Relaxed surfaces of AsTeS2 (P1)

Miller indices refer to the conventional cell with roughly a = 4.8 Å, b = 5.8 Å, c = 10.0 Å, alpha = 87.9°, beta = 112.8°, gamma = 106.0°. A slab's termination, or an adsorbate's site, needn't be the most stable one. Unless it was free, the lattice is the bulk crystal's, which may come from another functional.

A (010) slab (6 As, 12 S and 6 Te atoms), relaxed in r2SCAN with the first 8 atoms held:
24
Lattice="4.9843 0 0 -1.111 9.2562 0 0 0 28.2788" pbc="T T F"
Te -0.66 5.941 12.644
As 4.074 2.439 13.335
S 2.756 4.281 13.43
S 2.37 0.927 13.477
Te 0.522 6.671 14.984
S -0.121 2.625 15.457
As 1.606 1.148 15.592
S -0.84 8.548 15.635
Te 1.084 5.352 7.147
As 0.779 1.821 7.792
S 4.472 3.692 7.842
S 4.03 0.35 7.929
Te 2.204 6.068 9.511
S 1.544 2.026 9.913
As 3.284 0.555 10.051
S 0.831 7.962 10.087
Te 2.674 6.5 18.221
As 2.401 2.991 18.833
S 1.077 4.829 18.917
S 0.693 1.482 18.964
Te 3.747 7.232 20.61
S 3.201 3.199 20.945
As -0.071 1.707 21.081
S 2.414 9.157 21.14
